Relaxed structures from a DFT study of an adlayer of CH on Hf/N-terminated HfN(100)

They can include metastable forms and reference structures, such as a clean host or a free molecule. Learned potentials proposed many of the starting structures, and made any amorphous part.

A slab (C10H10Hf40N40), relaxed in rev-vdW-DF2 with the first 40 atoms held:
100
Lattice="10.1277 0 0 0 10.1277 0 0 0 22.5" pbc="T T F"
N 0.01 0 6
Hf 5.074 0 6
N 3.048 1.013 6
Hf 8.112 1.013 6
Hf 1.023 2.026 6
N 6.087 2.026 6
Hf 4.061 3.038 6
N 9.125 3.038 6
N 2.035 4.051 6
Hf 7.099 4.051 6
Hf 0.01 5.064 6
N 5.074 5.064 6
Hf 3.048 6.077 6
N 8.112 6.077 6
N 1.023 7.089 6
Hf 6.087 7.089 6
N 4.061 8.102 6
Hf 9.125 8.102 6
Hf 2.035 9.115 6
N 7.099 9.115 6
Hf 0.01 0 8.265
N 5.074 0 8.265
Hf 3.048 1.013 8.265
N 8.112 1.013 8.265
N 1.023 2.026 8.265
Hf 6.087 2.026 8.265
N 4.061 3.038 8.265
Hf 9.125 3.038 8.265
Hf 2.035 4.051 8.265
N 7.099 4.051 8.265
N 0.01 5.064 8.265
Hf 5.074 5.064 8.265
N 3.048 6.077 8.265
Hf 8.112 6.077 8.265
Hf 1.023 7.089 8.265
N 6.087 7.089 8.265
Hf 4.061 8.102 8.265
N 9.125 8.102 8.265
N 2.035 9.115 8.265
Hf 7.099 9.115 8.265
Hf 8.117 1.014 10.463
Hf 1.018 2.031 10.478
Hf 4.068 3.034 10.488
Hf 7.086 4.059 10.475
Hf 0.017 5.101 10.503
Hf 3.08 6.073 10.496
Hf 6.084 7.069 10.512
Hf 9.15 8.116 10.5
Hf 2.037 9.118 10.498
Hf 5.076 10.119 10.47
N 0.004 0.009 10.639
N 3.028 1.02 10.642
N 6.074 2.018 10.609
N 9.116 3.046 10.614
N 2.036 4.056 10.625
N 5.079 5.056 10.619
N 8.126 6.074 10.631
N 1.052 7.097 10.633
N 4.068 8.103 10.629
N 7.107 9.108 10.615
N 8.05 0.907 12.64
N 0.85 2.069 12.639
N 7 3.927 12.631
N 4.945 0.064 12.656
N 3.967 3.034 12.661
N 0.038 5.026 12.742
N 3.174 6.155 12.671
N 6.169 7.047 12.722
N 9.309 8.092 12.669
N 1.883 9.241 12.679
Hf 9.023 3.119 12.843
Hf 10.04 0.075 12.95
Hf 3.003 1.023 12.924
Hf 6.096 1.914 12.9
Hf 2.01 4 12.872
Hf 8.204 6.119 12.934
Hf 1.198 7.077 12.94
Hf 7.11 9.052 12.898
Hf 5.095 5.014 13.002
Hf 4.16 8.169 12.967
C 8.319 1.475 13.996
C 1.403 1.994 14.027
C 4.519 2.805 14.025
C 7.343 4.46 13.969
C 2.927 5.545 14.004
C 8.82 8.451 14.04
C 2.401 8.856 14.038
C 5.554 9.968 14.002
C 10.068 5.706 14.082
C 5.529 6.904 14.088
H 7.957 0.869 14.835
H 0.679 2.165 14.841
H 7.03 3.837 14.817
H 4.911 0.089 14.856
H 3.853 3.077 14.853
H 0.043 5.031 14.946
H 3.148 6.189 14.862
H 6.214 7.069 14.931
H 9.387 8.018 14.877
H 1.799 9.229 14.886

A slab (C10H10Hf40N40), relaxed in rev-vdW-DF2 with the first 40 atoms held:
100
Lattice="10.1277 0 0 0 10.1277 0 0 0 22.5" pbc="T T F"
N 0.01 0 6
Hf 5.074 0 6
N 3.048 1.013 6
Hf 8.112 1.013 6
Hf 1.023 2.026 6
N 6.087 2.026 6
Hf 4.061 3.038 6
N 9.125 3.038 6
N 2.035 4.051 6
Hf 7.099 4.051 6
Hf 0.01 5.064 6
N 5.074 5.064 6
Hf 3.048 6.077 6
N 8.112 6.077 6
N 1.023 7.089 6
Hf 6.087 7.089 6
N 4.061 8.102 6
Hf 9.125 8.102 6
Hf 2.035 9.115 6
N 7.099 9.115 6
Hf 0.01 0 8.265
N 5.074 0 8.265
Hf 3.048 1.013 8.265
N 8.112 1.013 8.265
N 1.023 2.026 8.265
Hf 6.087 2.026 8.265
N 4.061 3.038 8.265
Hf 9.125 3.038 8.265
Hf 2.035 4.051 8.265
N 7.099 4.051 8.265
N 0.01 5.064 8.265
Hf 5.074 5.064 8.265
N 3.048 6.077 8.265
Hf 8.112 6.077 8.265
Hf 1.023 7.089 8.265
N 6.087 7.089 8.265
Hf 4.061 8.102 8.265
N 9.125 8.102 8.265
N 2.035 9.115 8.265
Hf 7.099 9.115 8.265
Hf 8.141 0.997 10.48
Hf 1.051 2.01 10.48
Hf 4.09 3.023 10.481
Hf 7.128 4.036 10.48
Hf 0.039 5.049 10.48
Hf 3.077 6.061 10.48
Hf 6.116 7.074 10.481
Hf 9.154 8.087 10.48
Hf 2.063 9.099 10.48
Hf 5.102 10.112 10.48
N 3.062 1.005 10.632
N 6.1 2.017 10.632
N 9.139 3.03 10.632
N 2.049 4.043 10.632
N 5.087 5.056 10.632
N 8.126 6.069 10.632
N 1.036 7.081 10.632
N 4.075 8.094 10.632
N 7.113 9.107 10.632
N 0.024 10.12 10.633
N 5.011 0.029 12.671
N 8.05 1.043 12.671
N 0.96 2.055 12.671
N 3.999 3.068 12.671
N 7.037 4.081 12.671
N 10.075 5.093 12.671
N 2.986 6.107 12.671
N 6.024 7.119 12.671
N 9.063 8.131 12.671
N 1.974 9.144 12.672
Hf 3.078 0.997 12.912
Hf 6.116 2.01 12.912
Hf 9.155 3.024 12.912
Hf 2.066 4.036 12.912
Hf 5.104 5.048 12.912
Hf 8.142 6.062 12.913
Hf 1.053 7.073 12.912
Hf 4.091 8.086 12.912
Hf 7.129 9.1 12.912
Hf 0.04 10.111 12.912
C 8.573 0.775 14.036
C 1.483 1.79 14.036
C 4.522 2.802 14.036
C 7.561 3.816 14.036
C 0.472 4.829 14.036
C 3.509 5.84 14.036
C 6.548 6.854 14.037
C 9.587 7.867 14.036
C 2.498 8.879 14.037
C 5.535 9.894 14.036
H 4.893 0.088 14.865
H 7.932 1.102 14.865
H 0.841 2.113 14.865
H 3.88 3.126 14.864
H 6.919 4.136 14.865
H 9.957 5.151 14.865
H 2.866 6.162 14.864
H 5.905 7.177 14.865
H 8.943 8.189 14.864
H 1.856 9.203 14.865

A slab (C10H10Hf40N40), relaxed in rev-vdW-DF2 with the first 40 atoms held:
100
Lattice="10.1277 0 0 0 10.1277 0 0 0 22.5" pbc="T T F"
N 0.01 0 6
Hf 5.074 0 6
N 3.048 1.013 6
Hf 8.112 1.013 6
Hf 1.023 2.026 6
N 6.087 2.026 6
Hf 4.061 3.038 6
N 9.125 3.038 6
N 2.035 4.051 6
Hf 7.099 4.051 6
Hf 0.01 5.064 6
N 5.074 5.064 6
Hf 3.048 6.077 6
N 8.112 6.077 6
N 1.023 7.089 6
Hf 6.087 7.089 6
N 4.061 8.102 6
Hf 9.125 8.102 6
Hf 2.035 9.115 6
N 7.099 9.115 6
Hf 0.01 0 8.265
N 5.074 0 8.265
Hf 3.048 1.013 8.265
N 8.112 1.013 8.265
N 1.023 2.026 8.265
Hf 6.087 2.026 8.265
N 4.061 3.038 8.265
Hf 9.125 3.038 8.265
Hf 2.035 4.051 8.265
N 7.099 4.051 8.265
N 0.01 5.064 8.265
Hf 5.074 5.064 8.265
N 3.048 6.077 8.265
Hf 8.112 6.077 8.265
Hf 1.023 7.089 8.265
N 6.087 7.089 8.265
Hf 4.061 8.102 8.265
N 9.125 8.102 8.265
N 2.035 9.115 8.265
Hf 7.099 9.115 8.265
Hf 8.093 1.011 10.502
Hf 1.037 2.033 10.48
Hf 4.078 3.048 10.509
Hf 7.089 4.013 10.523
Hf 0.045 5.063 10.482
Hf 3.062 6.085 10.491
Hf 6.105 7.078 10.479
Hf 9.14 8.104 10.474
Hf 2.029 9.112 10.48
Hf 5.068 10.125 10.498
N 0.006 0.005 10.617
N 3.053 1.024 10.619
N 6.081 2.015 10.619
N 9.131 3.035 10.596
N 2.059 4.075 10.64
N 5.088 5.064 10.618
N 8.127 6.054 10.637
N 4.053 8.111 10.633
N 7.093 9.102 10.624
N 1.021 7.09 10.653
N 1.171 2.216 12.605
N 0.05 4.926 12.646
N 9.077 7.966 12.647
N 4.917 0.023 12.666
N 8.022 0.902 12.669
N 4.115 3.17 12.678
N 7.193 3.967 12.714
N 2.918 6.204 12.677
N 6.017 7.13 12.664
N 1.866 9.196 12.662
Hf 9.203 2.929 12.837
Hf 10.053 0.089 12.927
Hf 2.946 1.005 12.921
Hf 5.194 5.127 12.95
Hf 8.207 5.959 12.873
Hf 4.052 8.115 12.908
Hf 7.123 8.998 12.92
Hf 6.063 1.956 13.014
Hf 2.135 4.172 12.977
Hf 0.962 7.197 12.994
C 8.034 1.515 14.018
C 0.869 1.719 13.962
C 3.813 2.616 14.024
C 3.505 5.889 14.024
C 6.654 6.909 13.994
C 9.309 8.547 14.011
C 2.417 8.91 14.027
C 5.489 9.847 14.006
C 6.561 3.898 14.072
C 0.196 5.41 14.055
H 1.159 2.375 14.802
H 10.013 4.688 14.842
H 8.994 7.912 14.846
H 4.866 0.026 14.857
H 8.135 0.814 14.859
H 4.171 3.219 14.866
H 7.26 3.98 14.918
H 2.91 6.249 14.873
H 6.005 7.115 14.855
H 1.811 9.285 14.862
